Relaxed structures from a DFT study of NH2NH adsorbed on Mo(110) precovered with 1.7 (Cp) per nm²

They can include metastable forms and reference structures, such as a clean host or a free molecule. Learned potentials proposed many of the starting structures, and made any amorphous part.

A slab (C15H18Mo100N2), relaxed in rev-vdW-DF2 with the first 50 atoms held:
135
Lattice="13.6343 0 0 -4.5448 12.8545 0 0 0 22.5" pbc="T T F"
Mo 0 0 6
Mo 2.727 0 6
Mo 5.454 0 6
Mo 8.181 0 6
Mo 10.907 0 6
Mo -0.909 2.571 6
Mo 1.818 2.571 6
Mo 4.545 2.571 6
Mo 7.272 2.571 6
Mo 9.998 2.571 6
Mo -1.818 5.142 6
Mo 0.909 5.142 6
Mo 3.636 5.142 6
Mo 6.363 5.142 6
Mo 9.089 5.142 6
Mo -2.727 7.713 6
Mo 0 7.713 6
Mo 2.727 7.713 6
Mo 5.454 7.713 6
Mo 8.181 7.713 6
Mo -3.636 10.284 6
Mo -0.909 10.284 6
Mo 1.818 10.284 6
Mo 4.545 10.284 6
Mo 7.272 10.284 6
Mo 0.909 1.286 8.226
Mo 3.636 1.286 8.226
Mo 6.363 1.286 8.226
Mo 9.089 1.286 8.226
Mo 11.816 1.286 8.226
Mo 0 3.856 8.226
Mo 2.727 3.856 8.226
Mo 5.454 3.856 8.226
Mo 8.181 3.856 8.226
Mo 10.907 3.856 8.226
Mo -0.909 6.427 8.226
Mo 1.818 6.427 8.226
Mo 4.545 6.427 8.226
Mo 7.272 6.427 8.226
Mo 9.999 6.427 8.226
Mo -1.818 8.998 8.226
Mo 0.909 8.998 8.226
Mo 3.636 8.998 8.226
Mo 6.363 8.998 8.226
Mo 9.089 8.998 8.226
Mo -2.727 11.569 8.226
Mo 0 11.569 8.226
Mo 2.727 11.569 8.226
Mo 5.454 11.569 8.226
Mo 8.181 11.569 8.226
Mo 2.721 0.026 10.429
Mo 4.554 2.559 10.434
Mo 10.01 2.567 10.446
Mo 12.712 2.558 10.441
Mo 0.901 5.131 10.412
Mo 2.71 7.699 10.442
Mo 8.18 7.703 10.434
Mo -3.617 10.296 10.443
Mo 4.537 10.298 10.432
Mo 6.366 12.838 10.438
Mo 0 0 10.459
Mo 8.172 0.013 10.481
Mo 1.812 2.584 10.473
Mo 7.279 2.574 10.463
Mo -1.802 5.138 10.465
Mo 3.638 5.133 10.454
Mo 9.107 5.131 10.463
Mo 6.356 5.157 10.458
Mo -0.025 7.717 10.462
Mo 5.434 7.724 10.477
Mo 10.889 7.732 10.455
Mo -0.894 10.288 10.466
Mo 1.824 10.259 10.454
Mo 7.292 10.261 10.469
Mo 0.913 12.844 10.468
Mo 2.802 3.849 12.545
Mo -0.954 6.465 12.543
Mo 6.358 8.988 12.546
Mo 5.504 11.554 12.536
Mo 3.669 1.289 12.577
Mo 11.819 1.299 12.621
Mo 5.475 3.867 12.603
Mo 8.195 3.883 12.574
Mo 7.264 6.425 12.568
Mo 10.009 6.398 12.557
Mo 1.834 6.456 12.572
Mo -2.747 11.565 12.613
Mo 0.018 11.589 12.554
Mo 2.755 11.589 12.613
Mo 9.057 1.238 12.655
Mo 0.881 1.318 12.664
Mo 6.342 1.378 12.667
Mo 10.912 3.812 12.7
Mo 0.027 3.899 12.663
Mo 4.501 6.421 12.711
Mo -1.815 9.047 12.708
Mo 0.903 8.966 12.703
Mo 3.641 9.047 12.708
Mo 9.078 8.956 12.708
Mo 8.219 11.534 12.674
N 7.647 0.967 14.332
C 12.931 1.607 14.645
C 11.707 2.486 14.646
C 2.908 6.637 14.645
C 1.678 7.502 14.639
C -2.579 10.404 14.647
C 0.464 2.517 14.73
C 12.202 3.88 14.736
C -3.797 11.287 14.659
N 2.939 12.427 14.743
C 4.064 7.554 14.758
C 2.153 8.903 14.752
C -3.075 9.011 14.76
C 8.669 10.379 14.755
C 0.002 3.875 14.907
C 3.589 8.911 14.935
C 9.127 9.023 14.947
H 7.601 1.59 15.149
H 1.435 2.206 15.129
H 11.593 4.696 15.137
H 2.898 5.71 15.226
H 0.813 7.182 15.23
H 5.022 7.239 15.184
H -2.467 8.198 15.167
H 1.529 9.697 15.177
H -1.711 10.718 15.234
H 7.699 10.698 15.15
H 12.907 0.714 15.276
H 10.855 2.182 15.261
H 3.764 12.104 15.268
H -3.764 12.184 15.284
H 2.094 12.333 15.326
H 0.575 4.668 15.384
H 8.556 8.231 15.427
H 4.148 9.684 15.461

A slab (C15H18Mo100N2), relaxed in rev-vdW-DF2 with the first 50 atoms held:
135
Lattice="13.6343 0 0 -4.5448 12.8545 0 0 0 22.5" pbc="T T F"
Mo 0 0 6
Mo 2.727 0 6
Mo 5.454 0 6
Mo 8.181 0 6
Mo 10.907 0 6
Mo -0.909 2.571 6
Mo 1.818 2.571 6
Mo 4.545 2.571 6
Mo 7.272 2.571 6
Mo 9.998 2.571 6
Mo -1.818 5.142 6
Mo 0.909 5.142 6
Mo 3.636 5.142 6
Mo 6.363 5.142 6
Mo 9.089 5.142 6
Mo -2.727 7.713 6
Mo 0 7.713 6
Mo 2.727 7.713 6
Mo 5.454 7.713 6
Mo 8.181 7.713 6
Mo -3.636 10.284 6
Mo -0.909 10.284 6
Mo 1.818 10.284 6
Mo 4.545 10.284 6
Mo 7.272 10.284 6
Mo 0.909 1.286 8.226
Mo 3.636 1.286 8.226
Mo 6.363 1.286 8.226
Mo 9.089 1.286 8.226
Mo 11.816 1.286 8.226
Mo 0 3.856 8.226
Mo 2.727 3.856 8.226
Mo 5.454 3.856 8.226
Mo 8.181 3.856 8.226
Mo 10.907 3.856 8.226
Mo -0.909 6.427 8.226
Mo 1.818 6.427 8.226
Mo 4.545 6.427 8.226
Mo 7.272 6.427 8.226
Mo 9.999 6.427 8.226
Mo -1.818 8.998 8.226
Mo 0.909 8.998 8.226
Mo 3.636 8.998 8.226
Mo 6.363 8.998 8.226
Mo 9.089 8.998 8.226
Mo -2.727 11.569 8.226
Mo 0 11.569 8.226
Mo 2.727 11.569 8.226
Mo 5.454 11.569 8.226
Mo 8.181 11.569 8.226
Mo 1.818 2.579 10.434
Mo 7.286 2.585 10.444
Mo 0.883 5.138 10.446
Mo 9.098 5.152 10.409
Mo -2.708 7.728 10.438
Mo 5.443 7.732 10.441
Mo -0.913 10.308 10.434
Mo 4.563 10.289 10.446
Mo 7.282 10.26 10.432
Mo 0.905 12.848 10.428
Mo 9.072 12.843 10.444
Mo 2.708 0.021 10.471
Mo 8.169 0.012 10.474
Mo -0.89 2.552 10.456
Mo 4.563 2.563 10.476
Mo 10.022 2.562 10.463
Mo 3.628 5.132 10.461
Mo 11.799 5.144 10.462
Mo 6.362 5.152 10.452
Mo 0.012 7.712 10.473
Mo 2.723 7.706 10.477
Mo 8.189 7.702 10.474
Mo -3.634 10.285 10.455
Mo 1.837 10.273 10.476
Mo 6.35 12.852 10.463
Mo 3.644 1.302 12.542
Mo 10.951 3.814 12.537
Mo 2.746 11.566 12.544
Mo 8.163 3.825 12.575
Mo -0.011 3.877 12.558
Mo 2.729 3.882 12.564
Mo 4.583 6.394 12.587
Mo 7.207 6.432 12.553
Mo -1.824 8.983 12.617
Mo 6.323 8.991 12.575
Mo 0.922 9.076 12.632
Mo 5.426 11.542 12.568
Mo 0.003 11.572 12.55
Mo 8.198 11.572 12.605
Mo 11.818 1.237 12.713
Mo 0.926 1.324 12.703
Mo 6.349 1.253 12.711
Mo 9.095 1.319 12.711
Mo 5.498 3.866 12.718
Mo 1.843 6.4 12.668
Mo 9.965 6.386 12.668
Mo -0.928 6.452 12.677
Mo 3.634 8.924 12.682
Mo 9.125 8.966 12.664
Mo -2.759 11.602 12.667
N 2.199 8.664 14.331
C 8.327 2.756 14.636
C 7.098 3.628 14.644
C -1.695 7.788 14.636
C -2.915 8.677 14.641
C 8.038 12.728 14.645
C -2.204 6.395 14.719
C 9.545 7.774 14.73
C 9.254 11.842 14.651
C 13.084 1.265 14.758
C 7.846 1.358 14.76
C 5.939 2.712 14.765
N 2.057 7.274 14.756
C -3.208 12.744 14.751
C 0.883 1.248 14.943
C 6.412 1.357 14.948
C 9.996 6.413 14.906
H -1.606 5.57 15.119
H 8.58 8.094 15.136
H 2.201 9.291 15.146
H 8.462 0.555 15.177
H 12.479 2.079 15.168
H 4.98 3.029 15.186
H 9.193 3.076 15.226
H 7.114 4.548 15.235
H -2.242 12.419 15.152
H 7.172 12.416 15.237
H 2.899 6.948 15.25
H -0.862 8.096 15.278
H -2.881 9.568 15.276
H 9.219 10.941 15.27
H 5.852 0.564 15.442
H 1.459 2.037 15.422
H 9.423 5.625 15.393
H 1.236 7.159 15.367

A slab (C15H18Mo100N2), relaxed in rev-vdW-DF2 with the first 50 atoms held:
135
Lattice="13.6343 0 0 -4.5448 12.8545 0 0 0 22.5" pbc="T T F"
Mo 0 0 6
Mo 2.727 0 6
Mo 5.454 0 6
Mo 8.181 0 6
Mo 10.907 0 6
Mo -0.909 2.571 6
Mo 1.818 2.571 6
Mo 4.545 2.571 6
Mo 7.272 2.571 6
Mo 9.998 2.571 6
Mo -1.818 5.142 6
Mo 0.909 5.142 6
Mo 3.636 5.142 6
Mo 6.363 5.142 6
Mo 9.089 5.142 6
Mo -2.727 7.713 6
Mo 0 7.713 6
Mo 2.727 7.713 6
Mo 5.454 7.713 6
Mo 8.181 7.713 6
Mo -3.636 10.284 6
Mo -0.909 10.284 6
Mo 1.818 10.284 6
Mo 4.545 10.284 6
Mo 7.272 10.284 6
Mo 0.909 1.286 8.226
Mo 3.636 1.286 8.226
Mo 6.363 1.286 8.226
Mo 9.089 1.286 8.226
Mo 11.816 1.286 8.226
Mo 0 3.856 8.226
Mo 2.727 3.856 8.226
Mo 5.454 3.856 8.226
Mo 8.181 3.856 8.226
Mo 10.907 3.856 8.226
Mo -0.909 6.427 8.226
Mo 1.818 6.427 8.226
Mo 4.545 6.427 8.226
Mo 7.272 6.427 8.226
Mo 9.999 6.427 8.226
Mo -1.818 8.998 8.226
Mo 0.909 8.998 8.226
Mo 3.636 8.998 8.226
Mo 6.363 8.998 8.226
Mo 9.089 8.998 8.226
Mo -2.727 11.569 8.226
Mo 0 11.569 8.226
Mo 2.727 11.569 8.226
Mo 5.454 11.569 8.226
Mo 8.181 11.569 8.226
Mo 5.443 0.015 10.433
Mo -0.898 2.567 10.435
Mo 0.891 5.135 10.435
Mo 9.079 5.136 10.435
Mo 3.635 5.153 10.437
Mo -2.722 7.732 10.443
Mo 2.719 7.696 10.44
Mo -0.882 10.284 10.423
Mo 4.539 10.274 10.411
Mo 6.356 12.835 10.444
Mo 8.17 0.001 10.457
Mo 13.608 0.004 10.463
Mo 1.832 2.565 10.48
Mo 4.545 2.574 10.464
Mo 7.284 2.57 10.464
Mo 10.014 2.556 10.479
Mo 6.344 5.151 10.467
Mo 11.788 5.153 10.469
Mo -0.002 7.712 10.454
Mo 5.447 7.727 10.465
Mo 8.203 7.697 10.454
Mo -3.639 10.296 10.463
Mo 1.835 10.282 10.47
Mo 7.285 10.261 10.462
Mo -1.834 12.852 10.465
Mo -0.031 3.895 12.535
Mo 6.418 8.972 12.543
Mo -2.73 11.56 12.544
Mo 2.691 11.638 12.543
Mo 6.346 1.3 12.615
Mo 0.958 1.361 12.644
Mo 8.174 3.845 12.571
Mo 10.896 3.846 12.55
Mo 2.718 3.861 12.613
Mo 5.445 3.852 12.584
Mo 1.834 6.447 12.619
Mo 7.237 6.415 12.558
Mo -1.815 8.978 12.61
Mo -0.014 11.587 12.564
Mo 5.476 11.599 12.571
Mo 3.668 1.214 12.673
Mo 9.1 1.243 12.71
Mo 11.876 1.311 12.718
Mo -0.951 6.442 12.667
Mo 4.508 6.43 12.705
Mo 9.968 6.398 12.708
Mo 0.947 8.982 12.659
Mo 3.672 9.046 12.66
Mo 9.128 9.005 12.706
Mo 8.157 11.562 12.695
N 2.357 1.635 14.335
C 2.996 6.752 14.637
C 1.751 7.605 14.634
C -2.979 8.758 14.646
C 6.519 11.793 14.635
C 5.295 12.67 14.641
N 2.533 3.028 14.747
C 4.14 7.693 14.724
C -1.73 7.922 14.661
C 2.213 9.013 14.719
C 10.326 1.21 14.758
C -2.176 6.512 14.752
C 9.519 7.81 14.755
C 7.685 12.702 14.757
C 11.763 1.205 14.946
C 10.027 6.47 14.945
C 3.646 9.041 14.898
H -1.54 5.713 15.147
H 5.111 7.398 15.135
H 1.589 9.82 15.118
H 2.406 1.014 15.154
H 9.712 2.01 15.183
H 8.547 8.099 15.164
H -2.987 9.682 15.231
H 6.5 10.868 15.221
H 4.427 12.354 15.228
H 8.639 12.378 15.184
H 3.383 3.12 15.323
H 1.713 3.365 15.274
H 2.999 5.86 15.272
H 0.921 7.282 15.27
H -0.898 8.264 15.284
H 9.484 5.662 15.431
H 4.194 9.846 15.385
H 12.319 1.984 15.463

A slab (C15H18Mo100N2), relaxed in rev-vdW-DF2 with the first 50 atoms held:
135
Lattice="13.6343 0 0 -4.5448 12.8545 0 0 0 22.5" pbc="T T F"
Mo 0 0 6
Mo 2.727 0 6
Mo 5.454 0 6
Mo 8.181 0 6
Mo 10.907 0 6
Mo -0.909 2.571 6
Mo 1.818 2.571 6
Mo 4.545 2.571 6
Mo 7.272 2.571 6
Mo 9.998 2.571 6
Mo -1.818 5.142 6
Mo 0.909 5.142 6
Mo 3.636 5.142 6
Mo 6.363 5.142 6
Mo 9.089 5.142 6
Mo -2.727 7.713 6
Mo 0 7.713 6
Mo 2.727 7.713 6
Mo 5.454 7.713 6
Mo 8.181 7.713 6
Mo -3.636 10.284 6
Mo -0.909 10.284 6
Mo 1.818 10.284 6
Mo 4.545 10.284 6
Mo 7.272 10.284 6
Mo 0.909 1.286 8.226
Mo 3.636 1.286 8.226
Mo 6.363 1.286 8.226
Mo 9.089 1.286 8.226
Mo 11.816 1.286 8.226
Mo 0 3.856 8.226
Mo 2.727 3.856 8.226
Mo 5.454 3.856 8.226
Mo 8.181 3.856 8.226
Mo 10.907 3.856 8.226
Mo -0.909 6.427 8.226
Mo 1.818 6.427 8.226
Mo 4.545 6.427 8.226
Mo 7.272 6.427 8.226
Mo 9.999 6.427 8.226
Mo -1.818 8.998 8.226
Mo 0.909 8.998 8.226
Mo 3.636 8.998 8.226
Mo 6.363 8.998 8.226
Mo 9.089 8.998 8.226
Mo -2.727 11.569 8.226
Mo 0 11.569 8.226
Mo 2.727 11.569 8.226
Mo 5.454 11.569 8.226
Mo 8.181 11.569 8.226
Mo 2.729 0.011 10.432
Mo 8.202 0.014 10.441
Mo 4.554 2.541 10.438
Mo 9.991 2.598 10.433
Mo 3.638 5.136 10.449
Mo 6.348 5.126 10.437
Mo 11.812 5.133 10.431
Mo 8.172 7.703 10.413
Mo 1.822 10.287 10.418
Mo 9.981 10.269 10.44
Mo 10.919 0.002 10.461
Mo 1.816 2.577 10.46
Mo 7.271 2.568 10.458
Mo 12.717 2.567 10.454
Mo 0.895 5.157 10.464
Mo 9.079 5.154 10.477
Mo -0.003 7.72 10.488
Mo 2.732 7.711 10.479
Mo 5.465 7.708 10.461
Mo 10.911 7.692 10.461
Mo -0.913 10.292 10.476
Mo 4.521 10.299 10.456
Mo 7.246 10.29 10.46
Mo -4.533 12.843 10.466
Mo 0.928 12.837 10.475
Mo 3.645 8.968 12.545
Mo 6.32 9.038 12.537
Mo -0.005 11.553 12.542
Mo 0.904 1.321 12.57
Mo 3.643 1.296 12.555
Mo 9.075 1.289 12.615
Mo 11.839 1.3 12.568
Mo -0.008 3.845 12.576
Mo 2.698 3.865 12.576
Mo 5.476 3.876 12.622
Mo 10.934 3.87 12.575
Mo 10.083 6.417 12.554
Mo 0.874 9.014 12.63
Mo 9.103 9.032 12.581
Mo 6.391 1.25 12.666
Mo 8.155 3.893 12.664
Mo 1.849 6.333 12.666
Mo 4.55 6.381 12.707
Mo -0.898 6.478 12.69
Mo 7.293 6.479 12.667
Mo -1.899 9.02 12.697
Mo 2.718 11.536 12.698
Mo 8.17 11.542 12.703
Mo -2.717 11.627 12.707
Mo 5.446 11.614 12.705
N 0.555 6.738 14.33
C 9.234 0.123 14.649
C 6.579 4.187 14.643
C 5.357 5.07 14.643
C 10.189 9.268 14.636
C 8.941 10.116 14.634
C 6.846 0.1 14.749
C 8.017 1.005 14.657
C 7.75 5.095 14.729
C 5.857 6.465 14.731
C -2.304 10.216 14.74
C 4.192 11.584 14.749
N 0.751 8.125 14.752
C 9.392 11.523 14.754
C 7.293 6.455 14.904
C -2.809 11.561 14.935
C 2.758 11.597 14.934
H 5.878 0.419 15.149
H 8.717 4.78 15.135
H 0.581 6.11 15.143
H 5.253 7.28 15.14
H 10.099 0.433 15.243
H 10.191 8.359 15.247
H 8.086 9.78 15.23
H -1.347 9.946 15.193
H 4.799 10.769 15.155
H 8.761 12.314 15.173
H 8.046 1.904 15.279
H 6.551 3.296 15.277
H 4.504 4.766 15.257
H 1.628 8.197 15.289
H -0.034 8.43 15.344
H 7.865 7.244 15.389
H 2.185 10.812 15.423
H -2.27 12.358 15.442
